Relaxed structures: R-3m RbErO2(10-11) on I-42d MgGeP2(110)

2 cells of RbErO2(10-11) on 1 of MgGeP2(110), with [1-210] along [1-11]; the film is strained by −1.3% and −2.7% in the plane and +0.5% along its normal. The learned potential PET-MAD placed the film on the substrate, for up to three pairs of terminations. DFT then relaxed up to 6 Å on each side of the interface, with the rest of the substrate held and the rest of the film rigid, and the same atoms of each slab alone.

The interface (14 Er, 9 Ge, 9 Mg, 28 O, 18 P and 14 Rb atoms), relaxed in r2SCAN+rVV10:
92
Lattice="6.6733 0 0 -1.7261 6.4462 0 0 0 53.76" pbc="T T F"
P 4.838 3.839 6.945
P 2.571 0.843 7.317
Mg -1.486 6.226 7.621
Ge 2.943 3.086 7.748
P 1.49 4.101 9.2
Mg 5.795 3.228 9.254
Ge 1.638 6.43 9.333
P 5.569 0.72 9.518
P 2.239 0.699 11.261
Mg 2.468 3.22 11.404
Ge -1.702 6.443 11.415
P 4.855 4.115 11.486
P 5.698 0.903 13.306
Mg 3.337 0 13.429
Ge -0.863 3.223 13.429
P 1.349 3.932 13.551
P 4.686 3.932 15.338
Mg 0 0 15.46
Ge 2.474 3.223 15.46
P 2.361 0.903 15.583
P 1.498 4.126 17.369
Ge 3.337 0 17.492
Mg -0.863 3.223 17.492
P 5.549 0.709 17.614
P 2.183 0.704 19.437
Ge 4.922 6.391 19.505
Mg 2.444 3.258 19.571
P 4.839 4.069 19.624
P 5.731 0.757 21.428
Ge 5.836 3.035 21.46
Mg 3.206 0.163 21.719
P 1.322 3.996 21.834
P 4.871 3.638 23.434
Ge 2.667 3.059 23.525
P 2.437 0.943 24.251
Mg 0.371 4.9 24.329
Rb 5.773 0.203 24.464
O 2.223 4.075 25.074
O -0.498 4.39 26.003
Er 4.421 3.115 26.459
Er 1.011 2.917 26.581
O 5.928 1.806 27.228
O 2.774 1.96 27.406
Rb 2.473 6.095 27.411
Rb -0.703 6.154 27.886
O 4.357 3.979 28.502
O 1.008 3.888 28.556
Er -0.675 2.698 29.443
Er 2.699 2.73 29.439
O 1.002 1.472 30.25
O 4.358 1.455 30.261
Rb 0.977 5.71 30.884
Rb 4.313 5.71 30.884
O -0.665 3.579 31.534
O 2.672 3.579 31.534
Er 1.009 2.267 32.358
Er 4.345 2.267 32.358
O 2.681 0.954 33.182
O 6.018 0.954 33.182
Rb -0.688 5.268 33.831
Rb 2.649 5.268 33.831
O 1.008 3.137 34.481
O 4.344 3.137 34.481
Er 2.681 1.825 35.305
Er 6.017 1.825 35.305
O 1.017 0.512 36.129
O 4.354 0.512 36.129
Rb 0.985 4.826 36.778
Rb 4.321 4.826 36.778
O -0.657 2.695 37.428
O 2.68 2.695 37.428
Er 1.016 1.384 38.252
Er 4.353 1.384 38.252
O 2.689 0.071 39.077
O 6.026 0.071 39.077
Rb -0.68 4.385 39.725
Rb 2.657 4.385 39.725
O 1.013 2.195 40.394
O 4.35 2.191 40.402
Er 2.675 0.933 41.239
Er 6.028 0.929 41.235
O -0.707 6.044 42.087
O 2.623 6.069 42.066
Rb 0.984 3.859 43.026
Rb 4.334 3.859 42.965
O 2.649 1.723 43.392
O 6.044 1.705 43.38
Er 4.352 0.416 44.117
Er 1.009 0.313 44.185
O 4.233 5.732 45.071
O 1.01 5.786 45.121
Rb 2.619 4.43 46.717

The strained slab of R-3m RbErO2(10-11) alone (14 Er, 28 O and 14 Rb atoms), relaxed in r2SCAN+rVV10:
56
Lattice="6.6733 0 0 -1.7261 6.4462 0 0 0 35.84" pbc="T T F"
Rb 4.316 5.795 6.863
O -0.74 4.26 8.258
O 2.712 4.293 8.294
Er 4.318 3.175 9.22
Er 0.987 3.283 9.152
O 2.628 1.901 9.927
O 6.021 1.875 9.898
Rb -0.709 6.197 10.322
Rb 2.607 6.189 10.358
O 0.976 3.981 11.197
O 4.324 3.959 11.22
Er -0.678 2.67 12.041
Er 2.643 2.675 12.043
O 0.984 1.431 12.859
O 4.321 1.433 12.851
Rb 0.95 5.669 13.5
Rb 4.286 5.669 13.5
O -0.692 3.538 14.149
O 2.645 3.538 14.149
Er 0.982 2.226 14.973
Er 4.318 2.226 14.973
O 2.654 0.913 15.798
O 5.991 0.913 15.798
Rb -0.715 5.227 16.447
Rb 2.622 5.227 16.447
O 0.981 3.096 17.096
O 4.317 3.096 17.096
Er 2.654 1.784 17.92
Er 5.991 1.784 17.92
O 0.99 0.471 18.745
O 4.327 0.471 18.745
Rb 0.958 4.785 19.394
Rb 4.294 4.785 19.394
O -0.684 2.654 20.044
O 2.653 2.654 20.044
Er 0.99 1.343 20.867
Er 4.326 1.343 20.867
O 2.662 0.03 21.692
O 5.999 0.03 21.692
Rb -0.707 4.344 22.341
Rb 2.63 4.344 22.341
O 4.324 2.15 23.018
O 0.986 2.154 23.009
Er 2.648 0.892 23.855
Er 6.001 0.888 23.85
O -0.733 6.003 24.703
O 2.596 6.027 24.681
Rb 0.957 3.818 25.642
Rb 4.308 3.818 25.58
O 2.622 1.682 26.007
O 6.017 1.663 25.996
Er 4.325 0.375 26.732
Er 0.982 0.272 26.801
O 0.983 5.745 27.737
O 4.206 5.691 27.686
Rb 2.592 4.389 29.333
